Relaxed crystal structures

Ni3Mo2N4 (R-3m), relaxed in r2SCAN:
{"group": "R-3m", "cell": {"a": 3.255, "c": 36.505}, "sites": [["Ni", "3a", 0, 0, 0], ["Ni", "6c", 0, 0, 0.2898], ["Mo", "6c", 0, 0, 0.1026], ["N", "6c", 0, 0, 0.051], ["N", "6c", 0, 0, 0.4526]]}

Ni3Mo2N4 (R-3m), relaxed in r2SCAN:
{"group": "R-3m", "cell": {"a": 2.856, "c": 36.883}, "sites": [["Ni", "3a", 0, 0, 0], ["Ni", "6c", 0, 0, 0.1414], ["Mo", "6c", 0, 0, 0.0719], ["N", "6c", 0, 0, 0.3698], ["N", "6c", 0, 0, 0.4407]]}

Ni3Mo2N4 (P-31m), relaxed in r2SCAN:
{"group": "P-31m", "cell": {"a": 4.915, "c": 16.791}, "sites": [["Mo", "2c", "1/3", "2/3", 0], ["N", "6k", 0.3399, 0, 0.0865], ["Mo", "6k", 0.6705, 0, 0.1638], ["N", "6k", 0.3389, 0, 0.241], ["Ni", "6k", 0.6755, 0, 0.3197], ["N", "2e", 0, 0, 0.3786], ["Ni", "6k", 0.3381, 0, 0.438], ["N", "2d", "1/3", "2/3", 0.5]]}

Ni3Mo2N4 (P2/m), relaxed in r2SCAN:
{"group": "P2/m", "cell": {"a": 4.977, "b": 2.872, "c": 48.734, "beta": 91.71}, "sites": [["Ni", "1a", 0, 0, 0], ["Ni", "1e", 0.5, 0.5, 0], ["N", "2m", 0.6798, 0, 0.0275], ["N", "2n", 0.1798, 0.5, 0.0275], ["Mo", "2m", 0.0211, 0, 0.0542], ["Mo", "2n", 0.5211, 0.5, 0.0542], ["N", "2m", 0.6953, 0, 0.0808], ["N", "2n", 0.1953, 0.5, 0.0808], ["Ni", "2m", 0.0311, 0, 0.1083], ["Ni", "2n", 0.5311, 0.5, 0.1083], ["N", "2m", 0.3671, 0, 0.1358], ["N", "2n", 0.8671, 0.5, 0.1358], ["Mo", "2m", 0.0413, 0, 0.1625], ["Mo", "2n", 0.5413, 0.5, 0.1625], ["N", "2m", 0.3826, 0, 0.1891], ["N", "2n", 0.8827, 0.5, 0.1891], ["Ni", "2m", 0.0629, 0, 0.2167], ["Ni", "2n", 0.5629, 0.5, 0.2167], ["N", "2m", 0.7427, 0, 0.2441], ["N", "2n", 0.2427, 0.5, 0.2441], ["Mo", "2m", 0.0838, 0, 0.2708], ["Mo", "2n", 0.5839, 0.5, 0.2708], ["N", "2m", 0.7581, 0, 0.2973], ["N", "2n", 0.2579, 0.5, 0.2973], ["Ni", "2m", 0.0933, 0, 0.3251], ["Ni", "2n", 0.593, 0.5, 0.3251], ["N", "2m", 0.4304, 0, 0.3519], ["N", "2n", 0.9329, 0.5, 0.3522], ["Mo", "2m", 0.1071, 0, 0.3792], ["Mo", "2n", 0.6067, 0.5, 0.3789], ["N", "2m", 0.4481, 0, 0.4035], ["N", "2n", 0.9426, 0.5, 0.4052], ["Ni", "2m", 0.9803, 0, 0.434], ["Ni", "2m", 0.4797, 0, 0.4408], ["Ni", "2n", 0.7483, 0.5, 0.4692], ["Ni", "2n", 0.2352, 0.5, 0.4692], ["Ni", "1c", 0, 0, 0.5], ["Ni", "1g", 0.5, 0, 0.5]]}

Ni3Mo2N4 (P-1), relaxed in r2SCAN:
{"group": "P-1", "cell": {"a": 5.011, "b": 5.014, "c": 23.917, "alpha": 87.85, "beta": 85.97, "gamma": 60.12}, "sites": [["Ni", "1a", 0, 0, 0], ["Ni", "1c", 0, 0.5, 0], ["Ni", "1d", 0.5, 0, 0], ["Ni", "1e", 0.5, 0.5, 0], ["Ni", "2i", 0.0848, 0.3385, 0.7698], ["Ni", "2i", 0.1754, 0.1522, 0.4545], ["Ni", "2i", 0.1778, 0.667, 0.4645], ["Ni", "2i", 0.2585, 0.0056, 0.2302], ["Ni", "2i", 0.3084, 0.3372, 0.5451], ["Ni", "2i", 0.3351, 0.8237, 0.5451], ["Ni", "2i", 0.4131, 0.6661, 0.7697], ["Mo", "2i", 0.0408, 0.3349, 0.8794], ["Mo", "2i", 0.118, 0.3317, 0.6595], ["Mo", "2i", 0.2161, 0.0006, 0.3406], ["Mo", "2i", 0.2935, 0.9993, 0.1206], ["Mo", "2i", 0.376, 0.6654, 0.8795], ["Mo", "2i", 0.4511, 0.6668, 0.6594], ["N", "2i", 0.0263, 0.9992, 0.9262], ["N", "2i", 0.0612, 0.9994, 0.8237], ["N", "2i", 0.1002, 0.6635, 0.713], ["N", "2i", 0.1346, 0.6654, 0.6036], ["N", "2i", 0.2001, 0.666, 0.3888], ["N", "2i", 0.2353, 0.6665, 0.2851], ["N", "2i", 0.2746, 0.3306, 0.1742], ["N", "2i", 0.3098, 0.3333, 0.0651], ["N", "2i", 0.3557, 0.3322, 0.935], ["N", "2i", 0.3905, 0.3346, 0.8258], ["N", "2i", 0.4353, 0.9984, 0.7134], ["N", "2i", 0.4691, 0.999, 0.6047]]}

Ni3Mo2N4 (R-3m), relaxed in r2SCAN:
{"group": "R-3m", "cell": {"a": 2.872, "c": 36.415}, "sites": [["Ni", "3a", 0, 0, 0], ["Ni", "6c", 0, 0, 0.1414], ["Mo", "6c", 0, 0, 0.2612], ["N", "6c", 0, 0, 0.3699], ["N", "6c", 0, 0, 0.441]]}

Ni3Mo2N4 (C2/m), relaxed in r2SCAN:
{"group": "C2/m", "cell": {"a": 14.871, "b": 2.853, "c": 4.226, "beta": 103.73}, "sites": [["Ni", "2a", 0, 0, 0], ["Ni", "4i", 0.4161, 0, 0.4356], ["Mo", "4i", 0.2058, 0, 0.1616], ["N", "4i", 0.19, 0, 0.6545], ["N", "4i", 0.4092, 0, 0.9327]]}

Ni3Mo2N4 (R-3m), relaxed in r2SCAN:
{"group": "R-3m", "cell": {"a": 2.85, "c": 37.316}, "sites": [["Ni", "3a", 0, 0, 0], ["Ni", "6c", 0, 0, 0.141], ["Mo", "6c", 0, 0, 0.071], ["N", "6c", 0, 0, 0.2974], ["N", "6c", 0, 0, 0.2274]]}

Ni3Mo2N4 (Pc), relaxed in r2SCAN:
{"group": "Pc", "cell": {"a": 5.891, "b": 11.905, "c": 5.686, "beta": 98.58}, "sites": [["Ni", "2a", 0, 0.0195, 0], ["Ni", "2a", 0.2064, 0.3537, 0.2017], ["Ni", "2a", 0.248, 0.1651, 0.7275], ["Ni", "2a", 0.51, 0.2748, 0.488], ["Ni", "2a", 0.7, 0.1004, 0.7134], ["Ni", "2a", 0.7606, 0.4142, 0.2231], ["Mo", "2a", 0.3679, 0.0611, 0.3441], ["Mo", "2a", 0.3787, 0.4442, 0.8286], ["Mo", "2a", 0.871, 0.3056, 0.8443], ["Mo", "2a", 0.8746, 0.1891, 0.3372], ["N", "2a", 0.1976, 0.3093, 0.8804], ["N", "2a", 0.2169, 0.2071, 0.3969], ["N", "2a", 0.2971, 0.079, -0.003], ["N", "2a", 0.3252, 0.4175, 0.487], ["N", "2a", 0.7084, 0.0471, 0.3964], ["N", "2a", 0.7076, 0.4466, 0.8938], ["N", "2a", 0.8105, 0.3288, 0.4934], ["N", "2a", 0.8132, 0.1669, -0.0011]]}
